Relaxed structures from a DFT study of an O vacancy holding one H in amorphous InGaZnO4 of low density (5.24 g/cm³)

They can include metastable forms and reference structures, such as a clean host or a free molecule. Learned potentials proposed many of the starting structures, and made any amorphous part.

A periodic cell (Ga24HIn24O95Zn24, charge -1), relaxed in HSE06:
168
Lattice="13.4327 0 0 0 13.4327 0 0 0 13.4327" pbc="T T T"
O 3.753 6.335 0.004
O 3.097 0.27 0.089
O 1.755 2.832 0.348
Zn 7.434 3.841 0.53
Zn 7.242 12.3 0.523
Ga 3.435 2.03 0.612
In 5.719 7.013 0.695
O 13.231 5.164 0.918
In 1.528 9.943 0.859
O 9.934 8.365 1.022
O 12.848 9.653 0.986
In 9.708 6.332 1.059
Ga 8.459 9.369 1.359
In 4.236 12.612 1.451
Ga 0.998 3.96 1.613
In 13.063 7.236 1.62
O 3.293 10.7 1.551
O 7.173 8.114 1.745
O 8.369 5.088 1.774
Zn 2.943 6.614 1.765
O 4.288 1.355 2.072
O 7.071 2.748 2.145
O 6.454 13.054 2.147
O 1.531 7.92 2.151
O 2.275 4.91 2.483
O 13.191 3.043 2.634
Zn 11.683 4.203 2.642
O 11.266 6.104 2.581
O 4.662 7.317 2.56
Ga 6.012 1.428 2.671
Ga 12.532 10.15 2.733
O 8.465 10.61 2.682
O 5.603 10.275 2.952
Ga 5.99 8.491 3.113
O 0.867 10.65 3.059
O 10.176 3.249 3.233
Ga 3.815 10.534 3.321
O 12.398 8.355 3.36
In 8.161 3.957 3.478
O 3.514 12.388 3.537
O 11.289 11.105 3.606
In 6.935 11.706 3.679
Zn 1.388 8.85 3.855
O 0.063 0.164 3.966
Ga 10.998 7.306 4.023
O 9.319 8.02 4.048
Zn 1.491 12.272 4.029
Ga 0.105 1.997 4.139
Zn 2.24 4.55 4.346
In 9.615 10.114 4.408
O 5.942 1.109 4.466
O 3.335 9.238 4.499
O 1.756 2.631 4.569
O 7.036 5.207 4.631
Zn 11.921 12.666 4.61
Ga 10.327 2.2 4.707
O 6.207 8.065 4.858
O 10.337 0.365 4.994
Zn 7.836 6.942 5.018
O 8.53 2.611 5.132
Zn 4.385 13.325 5.061
In 4.279 7.399 5.241
O 8.343 11.575 5.238
O 12.087 2.559 5.278
O 5.657 11.885 5.382
O 3.87 5.372 5.455
O 1.061 5.458 5.704
O 11.442 6.859 5.734
O 0.961 8.786 5.678
Ga 7.028 1.806 5.772
O 2.078 11.741 5.843
Zn 5.755 4.849 6.001
In 13.428 7.114 6.172
O 10.305 9.634 6.309
Zn 2.071 1.993 6.367
O 12.316 11.903 6.433
Ga 7.057 12.007 6.516
Ga 9.56 0.231 6.643
O 3.684 0.81 6.625
In 2.594 9.855 6.6
O 5.885 2.924 6.673
O 7.701 0.372 6.758
O 8.492 6.788 6.771
O 0.535 1.019 6.996
Zn 10.106 7.775 6.976
In 2.397 4.519 7.08
O 3.626 8.111 7.062
In 0.702 12.363 7.229
In 12.372 2.269 7.349
Ga 11.039 10.949 7.294
O 10.183 1.818 7.443
Ga 4.44 2.221 7.655
O 5.751 5.804 7.857
O 10.007 12.388 7.912
O 7.08 11.33 8.142
O 13.016 7.584 8.215
O 1.116 10.209 8.179
O 3.904 11.034 8.238
Zn 3.549 12.977 8.285
O 12.858 3.957 8.491
In 7.495 7.041 8.52
H 4.364 3.586 8.555
O 2.137 5.825 8.648
Zn 6.111 4.138 8.741
O 11.52 10.041 8.842
In 4.235 7.337 8.896
O 9.505 7.952 8.93
Ga 9.194 2.287 8.95
O 6.035 8.386 9.027
Ga 13.196 9.259 8.95
Zn 5.66 10.275 8.979
O 1.682 12.691 9.04
O 4.344 1.104 9.134
O 7.543 2.913 9.174
In 0.017 5.841 9.2
Zn 8.364 12.142 9.227
O 12.232 1.538 9.371
Zn 10.916 0.032 9.645
In 2.493 10.659 9.803
Zn 0.313 0.386 9.884
O 9.007 0.524 9.893
Ga 10.099 9.374 9.899
Ga 11.921 3.383 10.077
O 10.128 3.229 10.163
O 8.098 5.846 10.181
O 11.716 5.474 10.337
O 3.312 8.818 10.252
O 12.353 12.485 10.351
Zn 2.456 5.221 10.499
O 9.201 10.888 10.452
O 5.644 3.932 10.656
O 0.204 9.557 10.728
O 6.069 11.075 10.748
O 4.005 6.375 10.82
In 9.941 6.466 10.765
In 4.546 2.191 10.875
Zn 7.757 4.097 10.883
O 2.627 3.364 10.967
O 0.822 6.133 11.147
O 3.307 12.09 11.196
O 10.518 8.392 11.361
O 5.862 0.622 11.456
O 1.164 0.901 11.548
In 7.896 1.093 11.603
O 13.015 3.442 11.636
Ga 5.111 12.384 11.554
Zn 0.694 7.976 11.819
In 12.715 11.165 11.808
Ga 3.663 7.941 11.947
Ga 1.224 2.687 11.951
Ga 9.282 11.289 12.243
In 4.741 4.888 12.256
Zn 6.219 10.004 12.332
Ga 2.046 12.914 12.284
O 8.01 2.923 12.376
In 12.494 5.419 12.366
O 10.384 5.64 12.709
O 5.301 8.436 12.663
O 8.576 12.931 12.73
O 2.18 8.636 12.809
O 10.956 10.878 12.79
O 4.539 2.884 12.918
O 0.967 11.586 12.902
O 12.643 7.448 13.036
Zn 11.263 8.904 13.121
O 6.488 5.383 13.208
O 7.982 10.363 13.276
O 5.456 11.846 13.314

A periodic cell (Ga24HIn24O95Zn24, charge +1), relaxed in r2SCAN:
168
Lattice="13.4327 0 0 0 13.4327 0 0 0 13.4327" pbc="T T T"
O 3.006 0.243 0
O 3.801 6.275 0.177
O 1.535 2.699 0.419
Zn 7.272 12.454 0.463
Ga 3.26 1.989 0.637
Zn 7.366 3.785 0.599
In 5.709 7.035 0.73
O 13.387 5.235 0.756
In 1.456 9.916 0.809
In 9.633 6.324 0.948
O 9.954 8.359 0.917
Ga 8.517 9.436 1.234
O 12.819 9.475 1.161
O 3.251 10.65 1.431
In 4.206 12.598 1.365
Ga 0.93 3.982 1.64
In 13.083 7.221 1.563
O 7.239 8.151 1.6
O 8.525 4.918 1.786
Zn 2.928 6.487 1.86
O 4.172 1.291 2.047
O 6.499 13.133 2.112
O 1.563 7.829 2.2
O 6.863 2.886 2.251
O 11.301 6.119 2.421
O 2.256 4.797 2.603
Ga 5.896 1.448 2.656
O 4.778 7.437 2.683
O 8.349 10.551 2.664
O 13.129 3.181 2.781
O 5.595 10.458 2.802
Ga 12.595 10.023 2.935
Ga 6.197 8.746 2.99
Zn 11.594 4.251 3.071
O 0.931 10.506 3.204
Ga 3.788 10.509 3.205
O 3.421 12.344 3.423
In 8.029 4.064 3.624
O 11.322 11.104 3.598
O 12.463 8.241 3.663
In 6.893 11.836 3.755
Ga 10.875 7.211 3.897
O 9.249 7.99 3.884
Zn 1.608 8.716 3.907
O 0.124 0.189 4.036
Zn 1.463 12.217 4.04
O 10.116 3.815 4.068
Ga 0.081 2.031 4.209
In 9.596 10.09 4.301
O 5.704 0.975 4.424
Zn 2.15 4.484 4.503
O 3.496 9.25 4.487
Zn 11.895 12.754 4.58
O 6.768 5.34 4.738
O 6.466 8.356 4.747
O 1.68 2.641 4.9
In 4.689 7.307 4.878
O 10.344 0.472 4.976
O 8.246 2.467 4.981
Zn 7.853 6.979 4.957
Zn 4.161 13.188 5.024
O 8.463 11.663 5.119
Ga 10.156 2.363 5.261
O 12.131 2.504 5.353
O 3.836 5.466 5.413
O 5.524 11.828 5.397
O 11.182 6.671 5.628
Ga 6.798 1.714 5.684
O 0.869 5.524 5.662
In 13.095 7.235 5.838
O 1.415 8.295 5.783
O 2.207 11.721 5.819
Ga 9.202 13.046 6.092
O 10.404 9.554 6.163
H 3.549 0.724 6.267
Zn 2.139 1.486 6.3
Zn 5.73 4.768 6.314
O 12.443 11.798 6.296
In 2.957 9.839 6.557
O 7.597 0.327 6.677
O 5.775 2.816 6.747
In 2.415 6.42 6.696
O 8.462 6.754 6.719
Zn 10.047 7.777 6.891
Ga 6.348 12.275 6.946
O 3.928 7.893 6.967
Ga 11.106 10.91 7.15
O 10.137 2.265 7.221
In 0.776 12.171 7.252
O 0.646 0.938 7.372
In 12.414 2.273 7.356
O 10.014 12.347 7.654
O 12.968 7.531 8.011
O 1.209 10.11 8.048
O 7.203 11.093 7.992
O 5.388 13.425 8.019
O 5.823 5.67 8.097
O 4.055 10.755 8.151
Ga 5.633 1.823 8.313
In 7.503 7.058 8.461
O 12.909 3.893 8.56
Zn 3.58 13.278 8.608
Ga 9.087 2.201 8.725
O 2.227 6.018 8.693
O 11.565 9.988 8.696
Ga 13.246 9.177 8.798
O 9.489 7.991 8.87
O 3.899 1.801 8.987
In 4.333 7.253 9.047
Zn 5.785 10.187 9.011
Zn 8.395 12.119 9.002
O 1.857 12.601 9.014
O 7.253 2.488 9.121
In 0.021 5.808 9.061
O 6.116 8.309 9.248
O 12.067 1.547 9.335
Zn 6.654 4.445 9.45
Zn 10.907 13.358 9.377
Zn 0.363 0.487 9.612
O 9.014 0.495 9.666
In 2.605 10.607 9.703
Ga 10.136 9.461 9.799
O 12.485 12.413 9.875
Ga 11.789 3.369 10.025
O 9.927 3.194 10.065
O 8.169 5.619 10.069
O 11.64 5.442 10.233
O 3.337 8.784 10.286
O 9.313 11.012 10.313
Zn 2.419 5.242 10.54
In 9.967 6.624 10.548
O 5.284 3.921 10.596
O 0.184 9.475 10.587
O 6.119 11.077 10.733
In 4.14 2.263 10.973
O 0.714 6.116 11.048
O 3.953 6.374 10.986
O 5.68 0.707 11.149
O 2.324 3.43 11.096
O 3.34 12.108 11.107
In 7.731 1.192 11.306
O 10.518 8.483 11.282
O 1.092 0.868 11.401
Zn 8.917 4.196 11.463
In 12.711 11.199 11.477
Ga 5.137 12.415 11.475
O 12.737 3.356 11.686
Zn 0.595 7.941 11.735
Ga 0.964 2.621 12.013
Ga 3.613 7.977 12.005
Ga 9.29 11.409 12.118
Ga 1.993 12.873 12.166
In 4.79 4.873 12.346
In 12.443 5.404 12.284
O 7.976 2.874 12.421
Zn 6.205 10.044 12.356
O 10.122 5.516 12.492
O 8.468 13.03 12.502
O 11.01 10.96 12.626
O 0.907 11.507 12.738
O 2.052 8.515 12.823
O 5.223 8.515 12.752
O 4.4 2.883 12.996
O 12.5 7.428 12.958
Zn 11.283 9.005 13.065
O 8.034 10.462 13.19
O 5.488 11.94 13.249
O 6.568 5.406 13.254

A periodic cell (Ga24HIn24O95Zn24, charge +1), relaxed in HSE06:
168
Lattice="13.4327 0 0 0 13.4327 0 0 0 13.4327" pbc="T T T"
O 2.975 0.237 0.012
O 3.796 6.27 0.177
O 1.542 2.699 0.41
Zn 7.272 12.458 0.489
Ga 3.263 1.984 0.62
Zn 7.383 3.784 0.587
In 5.681 7.052 0.729
O 13.373 5.221 0.762
In 1.463 9.917 0.801
In 9.666 6.298 0.942
O 9.924 8.329 0.915
O 12.833 9.476 1.128
Ga 8.498 9.411 1.239
O 3.245 10.654 1.446
In 4.176 12.598 1.361
Ga 0.917 3.964 1.634
In 13.081 7.212 1.565
O 7.208 8.147 1.609
O 8.598 4.865 1.763
Zn 2.916 6.468 1.859
O 4.203 1.271 2.004
O 6.884 2.872 2.23
O 1.55 7.809 2.198
O 6.535 13.13 2.158
O 11.307 6.119 2.43
Ga 5.912 1.447 2.646
O 2.239 4.778 2.595
O 4.755 7.43 2.688
O 8.367 10.53 2.664
O 13.114 3.156 2.763
O 5.594 10.434 2.832
Ga 12.592 10.022 2.892
Ga 6.173 8.716 3.003
Zn 11.582 4.241 3.053
O 0.925 10.501 3.169
Ga 3.79 10.516 3.218
O 3.414 12.347 3.422
In 8.064 4.028 3.594
O 12.469 8.249 3.619
O 11.332 11.093 3.585
In 6.928 11.792 3.743
Ga 10.899 7.224 3.899
O 9.272 7.995 3.905
Zn 1.568 8.721 3.901
O 0.122 0.182 4.026
Zn 1.454 12.2 4.034
O 10.131 3.81 4.089
Ga 0.07 2.02 4.193
In 9.62 10.086 4.299
O 5.64 1.1 4.424
Zn 2.158 4.479 4.495
O 3.472 9.253 4.491
Zn 11.899 12.742 4.58
O 6.847 5.288 4.726
O 6.435 8.312 4.752
O 8.271 2.408 4.918
O 1.675 2.632 4.869
In 4.627 7.353 4.886
O 10.358 0.461 4.994
Zn 7.852 6.962 4.958
Zn 4.204 13.251 4.962
O 8.489 11.654 5.104
Ga 10.167 2.349 5.261
O 12.142 2.486 5.361
O 3.849 5.49 5.406
O 5.561 11.894 5.357
O 11.212 6.701 5.63
Ga 6.812 1.732 5.663
O 0.892 5.513 5.68
O 1.407 8.276 5.782
O 2.139 11.653 5.813
In 13.117 7.202 5.894
Ga 9.198 13.04 6.088
O 10.402 9.572 6.167
H 3.475 0.645 6.293
Zn 2.099 1.5 6.286
Zn 5.78 4.788 6.298
O 12.434 11.805 6.322
In 2.901 9.81 6.564
O 7.595 0.334 6.651
O 5.827 2.842 6.742
In 2.433 6.371 6.724
O 8.459 6.784 6.727
Zn 10.047 7.794 6.889
Ga 6.335 12.306 6.936
O 3.891 7.878 6.989
O 10.135 2.277 7.222
Ga 11.099 10.913 7.164
In 0.771 12.168 7.255
O 0.625 0.937 7.375
In 12.408 2.283 7.359
O 10.009 12.353 7.658
O 5.372 0.034 7.985
O 12.992 7.532 8.044
O 7.19 11.138 7.985
O 5.841 5.688 8.095
O 1.202 10.123 8.117
O 4.078 10.715 8.088
Ga 5.669 1.85 8.294
In 7.524 7.055 8.472
Zn 3.547 13.414 8.538
O 12.89 3.909 8.552
Ga 9.095 2.211 8.732
O 2.197 5.978 8.697
O 11.548 9.985 8.704
Ga 13.233 9.182 8.843
O 9.502 7.983 8.881
O 3.944 1.876 8.978
Zn 5.809 10.189 8.993
Zn 8.419 12.116 8.998
O 1.889 12.625 8.979
O 7.267 2.508 9.115
In 0.02 5.807 9.086
In 4.358 7.279 9.054
O 6.138 8.31 9.235
O 12.069 1.553 9.327
Zn 10.913 13.372 9.395
Zn 6.663 4.463 9.455
Zn 0.356 0.479 9.616
O 9.012 0.51 9.68
In 2.694 10.661 9.658
Ga 10.13 9.452 9.817
O 12.48 12.417 9.92
Ga 11.8 3.37 10.023
O 9.947 3.2 10.058
O 8.187 5.627 10.073
O 11.647 5.449 10.247
O 3.341 8.814 10.266
O 9.29 10.996 10.328
Zn 2.427 5.243 10.544
O 5.302 3.962 10.624
In 9.975 6.617 10.554
O 0.047 9.426 10.646
O 6.066 11.077 10.737
In 4.177 2.299 10.964
O 3.951 6.4 10.979
O 5.686 0.715 11.149
O 2.339 3.419 11.091
O 0.714 6.103 11.064
O 3.326 12.113 11.124
In 7.737 1.174 11.322
O 10.449 8.471 11.308
O 1.086 0.866 11.4
Zn 8.956 4.177 11.47
In 12.7 11.197 11.508
Ga 5.122 12.431 11.488
O 12.753 3.355 11.677
Zn 0.578 7.925 11.766
Ga 0.978 2.617 12.005
Ga 3.609 8.008 11.98
Ga 9.278 11.395 12.131
Ga 1.974 12.874 12.171
In 12.449 5.389 12.29
O 7.987 2.861 12.406
In 4.79 4.891 12.363
Zn 6.203 10.051 12.356
O 10.141 5.5 12.492
O 8.463 13.019 12.513
O 10.994 10.949 12.63
O 5.21 8.523 12.749
O 0.895 11.511 12.748
O 2.056 8.53 12.811
O 4.389 2.894 12.986
O 12.478 7.399 12.981
Zn 11.259 8.984 13.067
O 8.021 10.454 13.204
O 6.546 5.413 13.297
O 5.481 11.979 13.264

A periodic cell (Ga24HIn24O95Zn24, charge +1), relaxed in r2SCAN:
168
Lattice="13.4327 0 0 0 13.4327 0 0 0 13.4327" pbc="T T T"
O 3.01 0.324 0.096
O 3.905 6.26 0.074
O 1.734 2.873 0.369
Ga 3.447 2.087 0.546
Zn 7.554 3.877 0.505
Zn 7.261 12.461 0.482
In 5.821 6.973 0.727
In 1.51 9.976 0.829
O 13.183 5.142 1.028
O 10.043 8.491 1.038
In 9.699 6.466 1.083
O 12.849 9.627 1.068
Ga 8.537 9.461 1.327
In 4.224 12.682 1.422
O 3.284 10.748 1.504
Ga 1.039 3.998 1.661
Zn 3.017 6.705 1.716
In 13.065 7.286 1.665
O 7.296 8.138 1.703
O 8.395 5.152 1.774
O 4.314 1.424 2.024
O 7.115 2.823 2.125
O 6.499 13.146 2.149
O 1.577 7.913 2.201
O 2.334 4.953 2.524
Zn 11.692 4.27 2.584
O 11.281 6.175 2.592
O 4.738 7.403 2.643
Ga 6.042 1.515 2.65
O 13.241 3.083 2.728
O 8.512 10.621 2.73
Ga 12.548 10.151 2.817
O 5.662 10.361 2.852
Ga 6.125 8.592 3.058
O 0.888 10.653 3.123
Ga 3.871 10.562 3.249
O 10.229 3.328 3.324
In 8.19 4.023 3.486
O 12.478 8.374 3.484
O 3.493 12.41 3.534
O 11.326 11.157 3.667
In 7.016 11.775 3.651
Zn 1.438 8.832 3.897
O 9.382 8.016 4.044
Ga 11.06 7.309 4.089
Zn 1.541 12.147 4.149
Ga 13.373 2.094 4.233
O 0.252 0.271 4.387
Zn 2.447 5.088 4.352
In 9.636 10.121 4.446
O 5.915 1.255 4.469
O 3.383 9.379 4.536
O 7.043 5.31 4.6
Zn 11.987 12.662 4.73
Ga 10.278 2.266 4.811
O 6.402 8.269 4.831
Zn 4.48 13.372 4.935
O 10.402 0.407 4.959
Zn 7.926 7.007 5.011
O 1.483 2.695 5.124
O 8.477 2.672 5.175
In 4.474 7.598 5.216
O 8.44 11.713 5.29
O 5.692 11.904 5.315
O 12.035 2.633 5.422
O 4.014 5.556 5.45
H 1.158 3.479 5.622
O 1.108 8.66 5.731
Ga 6.98 1.861 5.848
O 11.525 6.788 5.783
O 1.251 5.288 5.884
Zn 1.659 0.846 6.056
Zn 5.934 4.936 6.068
O 1.925 11.857 6.05
In 0.092 7.007 6.237
O 10.207 9.517 6.345
O 3.55 0.789 6.39
O 12.282 11.712 6.428
Ga 9.497 0.092 6.524
Ga 7.031 12.013 6.519
In 2.667 9.909 6.64
O 7.657 0.392 6.779
O 5.845 2.965 6.832
O 8.52 6.688 6.782
Zn 10.147 7.657 7.027
O 3.748 8.157 7.074
In 2.898 4.686 7.194
Ga 4.084 2.343 7.336
Ga 10.96 10.832 7.306
O 10.125 1.725 7.39
O 0.363 0.812 7.46
In 12.273 2.224 7.481
In 0.464 12.061 7.614
O 5.795 5.673 7.9
O 9.975 12.319 7.861
O 7.058 11.29 8.126
O 1.141 10.08 8.25
O 3.948 11.037 8.205
Zn 3.537 12.983 8.174
O 13.053 7.448 8.255
In 7.503 6.984 8.533
O 12.907 3.887 8.589
O 2.293 5.899 8.74
Zn 6.267 3.989 8.774
O 11.537 9.927 8.829
O 4.098 1.296 8.858
Ga 9.181 2.131 8.922
In 4.208 7.352 8.962
O 9.517 7.911 8.97
Ga 13.203 9.11 8.998
Zn 5.677 10.226 9.003
O 6.054 8.338 9.065
O 1.801 12.621 9.132
Zn 8.332 12.12 9.203
In 0.12 5.739 9.286
O 7.515 2.672 9.433
O 12.085 1.56 9.537
Zn 10.943 13.342 9.544
Zn 0.389 0.534 9.723
In 2.567 10.676 9.849
O 12.539 12.344 9.85
O 9.062 0.439 9.865
Ga 10.095 9.37 9.919
O 10.033 3.319 10.027
Ga 11.854 3.409 10.162
O 8.142 5.788 10.181
O 5.081 3.955 10.264
O 3.381 8.859 10.324
O 11.735 5.461 10.384
O 9.227 10.91 10.416
Zn 2.563 5.154 10.605
In 4.24 2.153 10.741
In 9.974 6.535 10.782
O 0.182 9.442 10.762
O 6.085 11.055 10.759
O 2.352 3.266 10.876
Zn 8.32 4.056 10.893
O 4.027 6.424 10.91
O 5.678 0.644 11.232
O 0.878 6.044 11.237
O 3.309 12.069 11.283
In 7.691 1.164 11.379
O 10.544 8.448 11.412
O 1.018 0.854 11.547
Ga 5.105 12.373 11.543
In 12.739 11.217 11.553
O 12.839 3.398 11.79
Zn 0.739 7.904 11.863
Ga 1.06 2.642 12.013
Ga 3.73 7.967 12.022
In 4.951 4.879 12.132
Ga 9.299 11.405 12.195
Ga 1.997 12.92 12.28
O 7.987 2.911 12.352
In 12.463 5.417 12.442
Zn 6.266 10.041 12.385
O 8.482 13.028 12.575
O 10.33 5.652 12.733
O 11.025 11.017 12.662
O 4.504 2.898 12.774
O 5.346 8.483 12.765
O 0.913 11.551 12.821
O 2.207 8.555 12.893
O 6.65 5.418 13.112
O 12.654 7.448 13.066
Zn 11.36 9.03 13.116
O 8.037 10.476 13.284
O 5.486 11.938 13.318

A periodic cell (Ga24HIn24O95Zn24, charge +1), relaxed in HSE06:
168
Lattice="13.4327 0 0 0 13.4327 0 0 0 13.4327" pbc="T T T"
O 3.874 6.276 0.011
O 2.995 0.309 0.123
O 1.742 2.867 0.377
Ga 3.448 2.071 0.547
Zn 7.542 3.854 0.506
Zn 7.252 12.445 0.493
In 5.809 6.977 0.68
In 1.519 9.969 0.833
O 13.199 5.144 1.015
O 10.013 8.457 1.026
In 9.715 6.438 1.077
O 12.865 9.637 1.061
Ga 8.518 9.435 1.321
In 4.211 12.67 1.431
O 3.277 10.742 1.528
Ga 1.039 3.994 1.659
Zn 3.015 6.688 1.692
In 13.077 7.275 1.664
O 7.278 8.119 1.69
O 8.432 5.113 1.758
O 4.329 1.404 2.011
O 7.112 2.8 2.131
O 1.571 7.894 2.201
O 6.504 13.119 2.172
O 2.335 4.944 2.52
O 4.743 7.364 2.543
Zn 11.681 4.253 2.569
O 11.291 6.163 2.589
Ga 6.048 1.488 2.656
O 13.234 3.076 2.712
O 8.522 10.601 2.712
Ga 12.558 10.147 2.805
O 5.657 10.315 2.873
Ga 6.089 8.534 3.038
O 0.891 10.646 3.134
O 10.225 3.298 3.303
Ga 3.877 10.551 3.268
In 8.194 3.999 3.467
O 12.476 8.368 3.458
O 3.504 12.398 3.535
In 7.014 11.72 3.642
O 11.337 11.147 3.659
Zn 1.441 8.833 3.892
Ga 11.076 7.302 4.083
O 9.402 8.011 4.06
Zn 1.545 12.163 4.134
Ga 13.36 2.098 4.219
Zn 2.492 5.105 4.344
O 0.254 0.282 4.37
In 9.651 10.112 4.427
O 5.902 1.272 4.474
O 3.399 9.352 4.547
O 7.085 5.276 4.608
Zn 11.98 12.661 4.723
Ga 10.278 2.255 4.793
O 6.372 8.208 4.807
Zn 4.489 13.366 4.943
O 10.4 0.404 4.987
Zn 7.936 6.99 5.012
O 1.461 2.736 5.097
O 8.487 2.662 5.166
In 4.479 7.625 5.319
O 8.418 11.644 5.253
O 5.709 11.912 5.309
O 12.026 2.622 5.417
O 4.022 5.591 5.472
H 1.149 3.54 5.57
O 1.136 8.614 5.728
Ga 6.991 1.855 5.836
O 11.546 6.792 5.775
O 1.257 5.287 5.863
O 1.938 11.82 6.028
Zn 1.662 0.943 6.054
Zn 5.952 4.925 6.067
In 0.097 6.993 6.248
O 10.243 9.539 6.326
O 3.539 0.8 6.385
O 12.29 11.738 6.44
Ga 7.064 12.005 6.496
Ga 9.529 0.147 6.575
In 2.636 9.902 6.647
O 7.682 0.383 6.748
O 5.857 2.953 6.826
O 8.519 6.728 6.793
Zn 10.147 7.687 7.017
O 3.733 8.189 7.134
In 2.876 4.679 7.19
Ga 4.103 2.347 7.326
Ga 10.969 10.851 7.304
O 0.353 0.827 7.424
O 10.136 1.759 7.421
In 12.281 2.243 7.482
In 0.502 12.089 7.559
O 5.837 5.681 7.894
O 9.983 12.332 7.866
O 7.064 11.319 8.116
O 3.937 11.053 8.212
Zn 3.527 13.001 8.183
O 13.068 7.47 8.255
O 1.131 10.105 8.258
In 7.518 6.991 8.547
O 12.884 3.91 8.582
O 2.248 5.876 8.719
Zn 6.277 4.006 8.784
O 11.53 9.944 8.826
O 4.097 1.315 8.854
Ga 9.192 2.152 8.952
In 4.219 7.392 8.998
O 9.52 7.925 8.976
O 6.066 8.349 9.046
Ga 13.195 9.136 9.005
Zn 5.692 10.248 8.989
O 1.774 12.629 9.116
Zn 8.356 12.116 9.197
In 0.095 5.758 9.283
O 7.532 2.698 9.438
O 12.102 1.574 9.528
Zn 10.941 13.371 9.616
Zn 0.365 0.502 9.764
In 2.578 10.691 9.837
O 9.055 0.456 9.878
Ga 10.099 9.379 9.923
O 12.503 12.365 9.966
O 10.053 3.315 10.06
Ga 11.868 3.417 10.166
O 8.165 5.801 10.193
O 5.093 3.954 10.275
O 3.353 8.868 10.337
O 11.733 5.471 10.388
O 9.219 10.907 10.432
Zn 2.535 5.163 10.581
In 4.249 2.163 10.732
In 9.986 6.548 10.784
O 0.141 9.45 10.774
O 6.05 11.065 10.761
O 2.367 3.273 10.891
Zn 8.339 4.058 10.905
O 4.014 6.421 10.881
O 5.679 0.648 11.225
O 0.858 6.061 11.222
O 3.291 12.095 11.271
In 7.688 1.156 11.396
O 10.542 8.449 11.408
Ga 5.089 12.384 11.55
O 1.028 0.863 11.567
In 12.73 11.208 11.618
O 12.859 3.413 11.785
Zn 0.72 7.918 11.866
Ga 1.074 2.648 12.02
Ga 3.708 7.946 12.03
In 4.918 4.87 12.128
Ga 9.288 11.397 12.21
Ga 1.988 12.921 12.298
O 7.996 2.895 12.353
In 12.469 5.423 12.439
Zn 6.262 10.035 12.364
O 8.47 13.019 12.581
O 10.347 5.659 12.726
O 5.341 8.472 12.726
O 11.005 11.002 12.689
O 4.486 2.889 12.767
O 0.917 11.553 12.845
O 2.194 8.563 12.892
O 6.602 5.385 13.127
O 12.649 7.442 13.083
Zn 11.339 9.01 13.13
O 8.021 10.463 13.283
O 5.468 11.957 13.323
